Relaxed surfaces of Pr4SnBi2 (I-42d)

Miller indices refer to the conventional cell with roughly a = 9.7 Å, c = 9.8 Å. A slab's termination, or an adsorbate's site, needn't be the most stable one. Unless it was free, the lattice is the bulk crystal's, which may come from another functional.

A (100) slab (24 Bi, 48 Pr and 12 Sn atoms, net moment 21.7 μB), relaxed in r2SCAN+rVV10 with the first 34 atoms held:
84
Lattice="9.7354 0 0 0 19.3391 0 0 0 30.0643" pbc="T T F"
Bi 1.217 2.417 12.029
Bi 1.217 12.087 12.029
Pr 1.938 5.501 12.615
Pr 0.496 9.003 12.615
Pr 1.938 15.171 12.615
Pr 0.496 18.673 12.615
Bi 8.518 6.016 13.265
Bi 3.651 8.488 13.265
Bi 8.518 15.685 13.265
Bi 3.651 18.158 13.265
Pr 5.363 5.501 13.916
Pr 6.806 9.003 13.916
Pr 5.363 15.171 13.916
Pr 6.806 18.673 13.916
Bi 6.085 2.417 14.502
Bi 6.085 12.087 14.502
Pr 2.93 1.767 15.016
Pr 9.24 3.068 15.016
Pr 2.93 11.436 15.016
Pr 9.24 12.738 15.016
Sn 0 0 15.683
Sn 2.434 4.835 15.683
Sn 0 9.67 15.683
Sn 2.434 14.504 15.683
Pr 9.24 6.601 16.349
Pr 2.93 7.903 16.349
Pr 9.24 16.271 16.349
Pr 2.93 17.572 16.349
Bi 6.085 7.252 16.864
Bi 6.085 16.922 16.864
Pr 6.806 0.666 17.45
Pr 5.363 4.168 17.45
Pr 6.806 10.336 17.45
Pr 5.363 13.838 17.45
Bi 3.264 1.139 8.417
Bi 8.902 3.694 8.417
Bi 3.264 10.808 8.417
Bi 8.902 13.363 8.417
Pr 6.084 2.413 8.641
Pr 6.084 12.083 8.641
Pr 0.241 0.68 9.174
Pr 2.189 4.149 9.179
Pr 0.241 10.35 9.174
Pr 2.189 13.819 9.179
Bi 1.217 7.252 9.784
Bi 1.217 16.922 9.784
Pr 7.916 6.437 10.124
Pr 4.254 8.066 10.124
Pr 7.916 16.106 10.124
Pr 4.254 17.735 10.124
Sn 5.042 4.884 10.654
Sn 7.129 9.62 10.66
Sn 5.042 14.554 10.654
Sn 7.129 19.29 10.66
Pr 4.342 1.841 11.689
Pr 7.83 2.999 11.69
Pr 4.342 11.51 11.689
Pr 7.83 12.669 11.69
Bi 3.599 1.181 18.076
Bi 8.497 3.626 18.08
Bi 3.599 10.851 18.076
Bi 8.497 13.296 18.08
Pr 1.888 4.1 18.693
Pr 1.888 13.77 18.693
Pr 0.471 0.564 19.01
Pr 0.471 10.233 19.01
Bi 1.25 7.182 19.33
Bi 1.25 16.851 19.33
Pr 4.419 7.892 19.709
Pr 4.419 17.562 19.709
Pr 7.821 6.668 19.792
Pr 7.821 16.337 19.792
Sn 7.058 0.051 20.59
Sn 7.058 9.721 20.59
Sn 5.058 4.869 20.687
Sn 5.058 14.538 20.687
Pr 4.322 1.824 21.061
Pr 7.861 3.045 21.1
Pr 4.322 11.494 21.061
Pr 7.861 12.715 21.1
Bi 1.249 2.545 21.669
Bi 1.249 12.214 21.669
Pr 2.219 5.54 21.953
Pr 2.219 15.209 21.953

A (100) slab (12 Bi, 24 Pr and 6 Sn atoms, net moment 9.2 μB), relaxed in r2SCAN+rVV10 with the first 17 atoms held:
42
Lattice="9.6695 0 0 0 9.7354 0 0 0 29.5497" pbc="T T F"
Pr 1.767 2.93 12.1
Pr 3.068 9.24 12.1
Bi 2.417 6.085 12.615
Pr 5.501 5.363 13.2
Pr 9.003 6.806 13.2
Bi 8.488 3.651 13.851
Bi 6.016 8.518 13.851
Pr 9.003 0.496 14.502
Pr 5.501 1.938 14.502
Bi 2.417 1.217 15.087
Pr 1.767 4.372 15.602
Pr 3.068 7.797 15.602
Sn 4.835 4.868 16.268
Sn 0 7.302 16.268
Pr 7.903 4.372 16.935
Pr 6.601 7.797 16.935
Bi 7.252 1.217 17.45
Bi 7.252 1.217 7.912
Pr 0.6 0.674 8.502
Pr 4.235 1.76 8.502
Bi 1.493 3.704 8.861
Bi 3.342 8.465 8.861
Pr 4.166 5.462 9.82
Pr 0.669 6.707 9.82
Bi 7.252 6.085 10.329
Pr 7.907 3.01 10.612
Pr 6.598 9.159 10.612
Sn 9.632 0.022 11.462
Sn 4.872 2.412 11.462
Pr 0.685 0.515 18.021
Pr 4.15 1.919 18.021
Bi 1.203 3.727 18.678
Bi 3.632 8.442 18.678
Pr 4.24 5.288 19.418
Pr 0.594 6.881 19.418
Bi 7.252 6.085 19.905
Pr 7.834 2.935 20.318
Pr 6.67 9.234 20.318
Sn 0.002 0.26 21.158
Sn 4.833 2.174 21.158
Pr 1.847 2.867 21.596
Pr 2.987 9.302 21.596

A (001) slab (12 Bi, 24 Pr and 6 Sn atoms, net moment 10.8 μB), relaxed in r2SCAN+rVV10 with the first 17 atoms held:
42
Lattice="9.6695 0 0 0 9.6695 0 0 0 30.1631" pbc="T T F"
Pr 4.168 1.767 12.648
Pr 5.501 7.903 12.648
Sn 4.835 4.835 13.143
Pr 7.903 4.168 13.639
Pr 1.767 5.501 13.639
Bi 1.181 2.417 14.36
Bi 8.488 7.252 14.36
Pr 7.903 0.666 15.082
Pr 1.767 9.003 15.082
Sn 4.835 0 15.577
Pr 4.168 3.068 16.073
Pr 5.501 6.601 16.073
Bi 7.252 3.654 16.794
Bi 2.417 6.016 16.794
Pr 0.666 3.068 17.515
Pr 9.003 6.601 17.515
Sn 0 0 18.011
Pr 8.829 6.478 8.077
Sn 9.646 9.443 8.391
Pr 6.686 0.591 8.934
Pr 3.003 9.017 8.904
Bi 5.833 7.181 9.249
Bi 3.856 2.388 9.347
Pr 6.531 4.174 10.344
Pr 3.052 5.425 10.256
Sn 9.62 4.935 10.767
Pr 0.699 1.893 10.896
Pr 9.04 7.989 11.293
Bi 7.311 1.198 11.963
Bi 2.443 8.512 11.96
Pr 3.074 9.095 18.348
Pr 6.593 0.578 18.351
Bi 3.802 2.517 19.43
Bi 5.864 7.159 19.434
Pr 6.743 3.981 19.984
Pr 2.923 5.698 19.984
Sn -0.001 4.837 20.253
Pr 0.902 1.764 20.897
Pr 8.768 7.915 20.893
Pr 4.835 0.006 21.396
Bi 7.619 1.258 21.714
Bi 2.051 8.421 21.713

A (101) slab (16 Bi, 32 Pr and 8 Sn atoms, net moment 13.9 μB), relaxed in r2SCAN+rVV10 with the first 22 atoms held:
56
Lattice="8.3931 0 0 2.747 15.8082 0 0 0 29.2811" pbc="T T F"
Sn 1.297 5 12.068
Sn 6.867 12.904 12.068
Pr 8.019 2.425 12.89
Pr 6.59 6.37 12.879
Pr 5.196 10.329 12.89
Pr 3.767 14.274 12.879
Bi 2.715 1.044 13.803
Bi 8.285 8.948 13.803
Pr 3.736 4.097 13.895
Pr 9.306 12.001 13.895
Bi 4.089 7.503 14.641
Bi 9.659 15.407 14.641
Pr 9.393 6.025 15.386
Pr 6.57 13.929 15.386
Bi 6.861 4.037 15.479
Bi 4.038 11.941 15.479
Pr 0.807 1.592 16.391
Pr 5.004 1.573 16.402
Pr 2.181 9.477 16.402
Pr 6.377 9.497 16.391
Sn 2.671 4.033 17.213
Sn 8.241 11.937 17.213
Bi 1.072 3.6 7.913
Pr 6.789 1.928 8.606
Bi 9.753 8.076 8.638
Bi 7.056 15.74 8.595
Pr 3.823 9.939 8.723
Pr 3.345 5.573 9.438
Pr 7.788 5.736 9.561
Pr 4.967 13.511 9.574
Pr 9.134 13.474 9.592
Pr 2.403 1.99 10.282
Sn 8.311 0.014 10.443
Sn 5.407 7.945 10.414
Pr 7.906 9.981 10.462
Bi 5.47 3.57 11.054
Bi 2.645 11.44 11.219
Pr 5.215 0.102 11.963
Pr 2.352 7.993 11.98
Pr 5.122 6.047 17.311
Pr 10.713 13.966 17.307
Bi 8.321 7.46 18.108
Bi 5.457 15.396 18.165
Sn 6.869 1.028 18.82
Pr 7.923 4.034 18.925
Sn 4.024 8.926 18.883
Pr 5.089 11.955 18.874
Pr 3.965 2.512 19.715
Pr 9.508 10.325 19.705
Pr 8.08 14.208 19.659
Pr 2.449 6.203 19.878
Bi 5.444 5.177 20.639
Pr 6.443 8.097 20.555
Pr 0.796 0.262 20.666
Bi 2.561 13.032 20.666
Bi 1.409 3.357 21.377

A (103) slab (16 Bi, 32 Pr and 8 Sn atoms, net moment 15 μB), relaxed in r2SCAN+rVV10 with the first 24 atoms held:
56
Lattice="9.6695 0 0 4.8348 15.2993 0 0 0 27.0048" pbc="T T F"
Bi 8.488 11.134 11.149
Pr 9.003 0.347 11.441
Bi 2.417 0.021 12.311
Sn 4.835 3.872 12.303
Pr 11.436 9.704 12.39
Pr 7.903 4.661 12.561
Pr 5.501 12.296 12.566
Bi 10.851 6.551 12.687
Pr 5.501 0.805 12.809
Pr 7.903 8.44 12.814
Pr 1.767 3.398 12.985
Sn 4.835 9.23 13.072
Bi 12.087 13.081 13.063
Pr 9.003 12.755 13.933
Bi 8.488 1.967 14.225
Pr 4.168 6.479 14.518
Bi 7.252 6.153 15.388
Sn 9.67 10.004 15.379
Pr 1.767 0.537 15.466
Pr 5.501 3.129 15.642
Pr 12.738 10.794 15.637
Bi 6.016 12.683 15.764
Pr 10.336 6.938 15.885
Pr 12.738 14.572 15.89
Pr 8.853 0.646 8.065
Bi 3.591 4.948 8.213
Pr 9.045 9.614 8.523
Bi 12.062 9.113 9.17
Pr 6.438 3.785 9.298
Sn 4.855 13.164 9.264
Bi 5.868 0.452 9.389
Pr 10.467 6.058 9.498
Pr 7.875 13.801 9.508
Pr 2.961 2.261 9.738
Bi 7.354 7.104 9.761
Pr 5.458 10.071 9.771
Pr 11.512 12.553 9.903
Sn 9.524 3.109 10.043
Pr 4.276 6.669 10.839
Pr 6.633 9.536 16.05
Sn 4.835 0.075 16.119
Bi 2.362 3.852 16.103
Pr 8.99 3.504 17.349
Bi 3.754 8.143 17.402
Pr 8.882 12.682 17.628
Sn 9.783 0.598 18.411
Bi 11.916 12.368 18.542
Pr 3.168 1.523 18.597
Pr 6.78 6.812 18.558
Pr 10.426 9.304 18.693
Pr 3.048 5.396 18.757
Pr 5.32 12.767 18.841
Bi 5.853 3.627 18.942
Pr 6.65 0.417 18.978
Sn 9.768 6.21 19.042
Bi 7.354 10.171 19.2

A (211) slab (12 Bi, 24 Pr and 6 Sn atoms, net moment 11.3 μB), relaxed in r2SCAN+rVV10 with the first 18 atoms held:
42
Lattice="8.3931 0 0 0.0761 13.7212 0 0 0 27.0957" pbc="T T F"
Pr 4.474 2.489 11.412
Pr 0.298 9.361 11.405
Pr 5.954 6.946 11.732
Pr 1.671 4.995 11.766
Pr 3.313 12.87 12.27
Pr 7.51 12.859 12.251
Sn 1.373 1.673 12.778
Bi 5.602 10.268 12.79
Pr 7.328 3.497 13.689
Pr 3.101 8.406 13.749
Bi 4.203 5.08 13.755
Sn 8.393 6.814 13.766
Bi 1.405 11.1 14.238
Bi 5.576 0.809 14.283
Pr 3.044 2.485 15.357
Pr 7.297 9.334 15.364
Pr 0.308 0.07 15.684
Pr 4.494 11.84 15.718
Pr 7.339 11.59 8.026
Pr 3.185 0.358 8.066
Pr 4.838 5.92 8.557
Pr 0.547 6.154 8.6
Bi 2.652 3.523 8.667
Sn 6.852 8.504 8.755
Pr 0.259 1.553 9.818
Pr 4.496 10.39 9.805
Bi 1.469 12.007 9.784
Sn 5.693 13.607 9.829
Bi 7 4.248 10.323
Bi 2.856 7.669 10.354
Pr 6.022 5.949 16.429
Pr 1.833 6.053 16.437
Sn 4.103 8.574 16.693
Bi 8.234 3.333 16.764
Pr 5.664 1.412 17.609
Pr 1.608 10.407 17.571
Sn 2.876 13.584 17.737
Bi 7.102 12.062 17.802
Bi 4.012 4.208 18.223
Bi 8.212 7.715 18.29
Pr 1.712 2.364 19.013
Pr 5.832 9.519 18.974

A (301) slab (16 Bi, 32 Pr and 8 Sn atoms, net moment 14.8 μB), relaxed in r2SCAN+rVV10 with the first 25 atoms held:
56
Lattice="9.6695 0 0 4.8348 15.3826 0 0 0 27.4404" pbc="T T F"
Pr 4.168 2.608 11.996
Bi 7.252 8.507 11.961
Sn 4.835 12.343 11.987
Pr 10.336 7.638 12.29
Pr 12.738 15.334 12.275
Pr 10.336 3.977 12.449
Bi 3.654 5.807 12.37
Pr 7.903 11.663 12.464
Pr 4.168 9.007 12.744
Bi 7.252 3.108 12.778
Sn 9.67 14.654 12.752
Pr 6.601 14.915 13.541
Bi 10.851 10.428 13.9
Pr 6.601 5.942 14.259
Bi 2.417 2.366 15.021
Sn 9.67 6.203 15.047
Pr 4.168 11.85 15.056
Pr 7.903 9.194 15.335
Pr 5.501 1.497 15.35
Bi 13.323 15.049 15.43
Pr 3.068 5.523 15.524
Pr 10.336 13.219 15.509
Pr 9.003 2.866 15.803
Sn 4.835 8.513 15.812
Bi 7.252 12.35 15.838
Bi 6.096 7.451 7.91
Pr 1.829 2.838 8.286
Sn 4.802 3.216 8.937
Pr 8.914 8.627 8.912
Bi 12.205 14.547 8.925
Pr 3.25 6.19 9.2
Bi 8.292 11.911 9.184
Pr 5.564 13.847 9.341
Pr 7.838 2.311 9.491
Sn 9.807 5.291 9.522
Pr 5.415 10.106 9.495
Pr 9.159 15.137 9.626
Bi 12.002 9.184 9.803
Pr 6.725 5.663 10.462
Bi 1.217 1.193 10.863
Pr 11.41 12.059 10.98
Bi 6.068 4.284 16.924
Pr 11.426 8.84 16.874
Pr 6.602 15.199 17.283
Bi 12.183 11.711 18.084
Pr 9.182 5.696 18.177
Pr 5.584 10.736 18.224
Sn 4.787 0.161 18.307
Pr 2.986 3.125 18.294
Pr 5.564 7.014 18.456
Pr 12.69 14.84 18.476
Bi 8.347 8.9 18.62
Pr 9.053 12.151 18.664
Sn 9.658 2.193 18.892
Bi 2.547 6.289 18.862
Pr 6.654 2.625 19.478

A (112) slab (24 Bi, 48 Pr and 12 Sn atoms, net moment 22.8 μB), relaxed in r2SCAN+rVV10 with the first 32 atoms held:
84
Lattice="13.6748 0 0 0 16.7862 0 0 0 27.4563" pbc="T T F"
Pr 6.059 3.177 11.745
Pr 4.197 7.373 11.745
Pr 6.059 11.57 11.745
Pr 4.197 15.766 11.745
Pr 11.954 0.566 12.387
Pr 11.977 4.763 12.387
Pr 11.954 8.959 12.387
Pr 11.977 13.156 12.387
Bi 9.382 2.906 12.824
Bi 0.874 7.102 12.824
Bi 9.382 11.299 12.824
Bi 0.874 15.495 12.824
Pr 7.615 0.374 13.741
Pr 2.641 4.57 13.741
Pr 7.615 8.767 13.741
Pr 2.641 12.963 13.741
Bi 4.293 1.481 13.838
Bi 5.963 5.678 13.838
Bi 4.293 9.874 13.838
Bi 5.963 14.071 13.838
Sn 0 2.899 14.322
Sn 10.256 7.096 14.322
Sn 0 11.292 14.322
Sn 10.256 15.489 14.322
Pr 1.698 0.46 15.45
Pr 8.558 4.657 15.45
Pr 1.698 8.854 15.45
Pr 8.558 13.05 15.45
Pr 11.034 1.803 15.711
Pr 12.897 6 15.711
Pr 11.034 10.196 15.711
Pr 12.897 14.393 15.711
Pr 13.226 0.485 8.188
Pr 13.226 8.878 8.188
Pr 4.987 2.051 8.611
Pr 5.262 6.216 8.63
Pr 4.987 10.444 8.611
Pr 5.262 14.61 8.63
Bi 2.632 8.264 8.687
Bi 2.632 16.657 8.687
Bi 7.586 4.074 8.753
Bi 7.586 12.467 8.753
Bi 11.228 7.051 9.741
Bi 11.228 15.444 9.741
Pr 9.458 1.746 9.827
Bi 12.623 2.974 9.825
Pr 9.458 10.139 9.827
Bi 12.623 11.367 9.825
Pr 0.767 5.845 9.886
Pr 0.767 14.238 9.886
Sn 6.8 0.111 10.372
Sn 3.457 4.292 10.393
Sn 6.8 8.505 10.372
Sn 3.457 12.685 10.393
Pr 8.568 6.035 11.284
Pr 8.568 14.428 11.284
Pr 1.672 1.825 11.358
Pr 1.672 10.218 11.358
Pr 5.153 3.37 16.361
Pr 5.153 11.763 16.361
Pr 5.17 7.628 16.597
Pr 5.17 16.022 16.597
Bi 2.513 5.666 16.748
Bi 2.513 14.059 16.748
Bi 7.771 1.401 16.763
Bi 7.771 9.794 16.763
Pr 9.574 7.249 17.64
Pr 9.574 15.642 17.64
Pr 0.605 3.119 17.672
Pr 0.605 11.512 17.672
Bi 12.726 0.15 17.885
Bi 11.162 4.36 17.885
Bi 12.726 8.543 17.885
Bi 11.162 12.753 17.885
Sn 3.386 1.525 18.287
Sn 6.838 5.555 18.334
Sn 3.386 9.918 18.287
Sn 6.838 13.948 18.334
Pr 8.578 3.231 19.097
Pr 8.578 11.624 19.097
Pr 1.693 7.502 19.173
Pr 1.693 15.895 19.173
Pr 3.994 4.527 19.419
Pr 3.994 12.92 19.419

A (310) slab (16 Bi, 32 Pr and 8 Sn atoms, net moment 15.1 μB), relaxed in r2SCAN+rVV10 with the first 25 atoms held:
56
Lattice="9.7354 0 0 -4.8677 15.2889 0 0 0 27.4332" pbc="T T F"
Bi 8.518 1.138 12.011
Bi 1.217 4.943 11.976
Pr -2.93 10.639 12.029
Pr 5.363 0.358 12.293
Pr 2.93 7.982 12.303
Pr 7.797 4.249 12.43
Pr 0.496 11.873 12.44
Sn -2.434 13.76 12.367
Pr 1.938 1.593 12.705
Bi 3.651 11.093 12.723
Bi 6.085 7.288 12.758
Pr -0.496 7.571 13.538
Sn 4.868 3.058 13.896
Pr 4.372 13.834 14.253
Bi 1.217 14.116 15.033
Pr 1.938 4.523 15.086
Bi -1.217 10.311 15.068
Pr 7.797 1.867 15.361
Sn 2.434 7.644 15.424
Pr 5.363 9.531 15.351
Pr 5.363 5.758 15.498
Pr -1.938 13.422 15.488
Bi 1.217 1.173 15.815
Bi -1.217 4.978 15.78
Pr 1.938 10.766 15.762
Sn -0.004 0.123 8.048
Pr -0.629 10.729 8.335
Bi 6.025 11.158 8.846
Pr 6.884 1.374 8.949
Bi 3.557 7.134 8.988
Pr -2.045 14.15 9.249
Sn 7.532 4.613 9.281
Pr 0.468 6.554 9.303
Pr 0.612 2.769 9.408
Pr 2.931 10.259 9.453
Bi 1.157 13.278 9.463
Pr 6.635 7.719 9.608
Bi 3.738 1.854 9.73
Pr 4.286 13.663 10.498
Sn -0.031 9.162 10.887
Pr 4.381 4.649 10.977
Pr 4.365 1.509 16.855
Sn 4.84 12.247 16.915
Pr -0.464 7.745 17.254
Bi 3.537 4.297 18.147
Pr 1.771 13.647 18.172
Pr 0.414 3.417 18.26
Pr -1.875 11.125 18.319
Pr 3.049 7.424 18.407
Bi 6.201 8.09 18.359
Sn 7.502 1.466 18.518
Pr -4.383 14.877 18.504
Pr 6.708 4.625 18.605
Bi -1.301 14.254 18.792
Bi 1.17 10.159 18.986
Pr 4.291 10.652 19.462

A (312) slab (16 Bi, 32 Pr and 8 Sn atoms, net moment 15.6 μB), relaxed in r2SCAN+rVV10 with the first 27 atoms held:
56
Lattice="8.3931 0 0 2.8992 20.9426 0 0 0 27.3279" pbc="T T F"
Bi 6.975 14.688 11.644
Pr 8.671 11.95 11.672
Pr 8.691 19.914 11.78
Pr 0.414 2.58 11.967
Pr 4.611 2.565 11.951
Sn 6.944 5.155 11.99
Sn 5.57 10.39 11.99
Bi 1.38 8.685 12.306
Pr 4.505 7.118 12.54
Pr 5.954 17.603 12.557
Bi 2.702 0.123 12.968
Pr 10.064 15.694 12.959
Pr 4.474 13.166 13.083
Bi 2.753 4.591 13.63
Bi 6.899 1.214 14.233
Pr 3.101 19.418 14.262
Pr 8.614 6.439 14.369
Pr 7.434 10.033 14.54
Pr 3.237 10.048 14.557
Sn 9.767 12.623 14.579
Sn 8.393 17.858 14.579
Bi 4.203 16.153 14.895
Pr 5.878 4.129 15.146
Pr 7.328 14.586 15.129
Pr 1.595 2.219 15.548
Bi 5.526 7.591 15.558
Pr 7.297 20.634 15.672
Pr 4.491 0.481 8.14
Pr 5.669 4.446 9.143
Bi 4.27 7.33 9.086
Sn 2.737 2.803 9.348
Sn 6.808 18.553 9.363
Pr 4.796 15.969 9.619
Pr 8.935 16.228 9.62
Bi 6.965 1.337 9.706
Pr 4.459 20.645 10.038
Pr 3.192 10.172 10.095
Bi 2.645 13.606 10.193
Pr 7.172 8.16 10.412
Pr 1.781 5.697 10.462
Bi 2.842 18.043 11.066
Bi 5.481 11.989 16.212
Pr 2.88 5.902 16.738
Bi 1.249 8.815 16.906
Pr 3.068 13.958 16.855
Sn 4.145 20.118 17.14
Sn 8.406 4.365 17.187
Pr 6.185 17.536 17.246
Pr 10.218 17.679 17.223
Pr 8.459 11.899 17.497
Pr 7.135 1.194 17.637
Bi 4.214 2.885 17.555
Pr 7.325 7.058 17.986
Bi 8.577 15.067 18.126
Bi 8.241 19.645 18.832
Pr 2.961 0.599 19.176

A (213) slab (16 Bi, 32 Pr and 8 Sn atoms, net moment 15.4 μB), relaxed in r2SCAN+rVV10 with the first 21 atoms held:
56
Lattice="8.3931 0 0 -2.8231 20.892 0 0 0 26.1474" pbc="T T F"
Bi 4.165 5.628 11.101
Pr 1.076 3.988 11.32
Pr -0.354 14.431 11.307
Pr 3.843 12.602 11.661
Bi -0.083 17.898 11.735
Pr 0.989 10.122 11.874
Sn 2.747 1.505 12.391
Pr 2.449 16.338 12.971
Sn 4.12 19.041 13.04
Pr 5.186 3.387 13.176
Bi 4.114 9.545 13.35
Pr 2.257 6.915 13.413
Pr 6.453 6.936 13.409
Bi 5.538 14.734 13.38
Bi 1.342 13.094 13.697
Pr 8.039 1.005 13.903
Pr 6.646 11.454 13.915
Bi -0.083 4.472 14.331
Pr 1.02 20.068 14.256
Pr -1.834 17.587 14.47
Sn -0.076 8.971 14.987
Pr -0.05 1.231 7.857
Sn 1.198 4.176 7.958
Bi -1.237 15.306 8.097
Bi 0.051 20.657 8.228
Pr 4.971 13.002 8.385
Pr 0.779 12.723 8.461
Bi 4.166 19.16 8.476
Pr 1.043 17.482 8.713
Pr 2.349 6.943 8.827
Bi 2.891 10.371 9.006
Pr 6.746 5.103 9.076
Pr 3.744 2.695 9.226
Sn 2.698 14.91 9.807
Pr 5.197 16.801 10.317
Pr 5.347 8.902 10.423
Sn -1.492 11.609 10.495
Bi 6.896 2.127 10.677
Bi -0.055 7.254 10.83
Pr 2.279 20.349 10.781
Pr -1.954 20.377 10.822
Pr 2.533 2.818 15.563
Sn 4.115 5.716 15.71
Pr 2.384 10.819 15.688
Bi 5.487 1.316 16.032
Pr 3.64 14.498 16.016
Bi 1.339 16.988 15.95
Pr -0.783 14.362 16.143
Pr 3.897 19.025 16.428
Bi -1.55 20.641 16.351
Pr 5.445 8.663 16.455
Pr 1.024 6.522 16.674
Pr 6.509 4.169 16.881
Bi 5.288 11.901 16.904
Sn 5.576 16.504 17.476
Pr -0.514 18.304 18.042
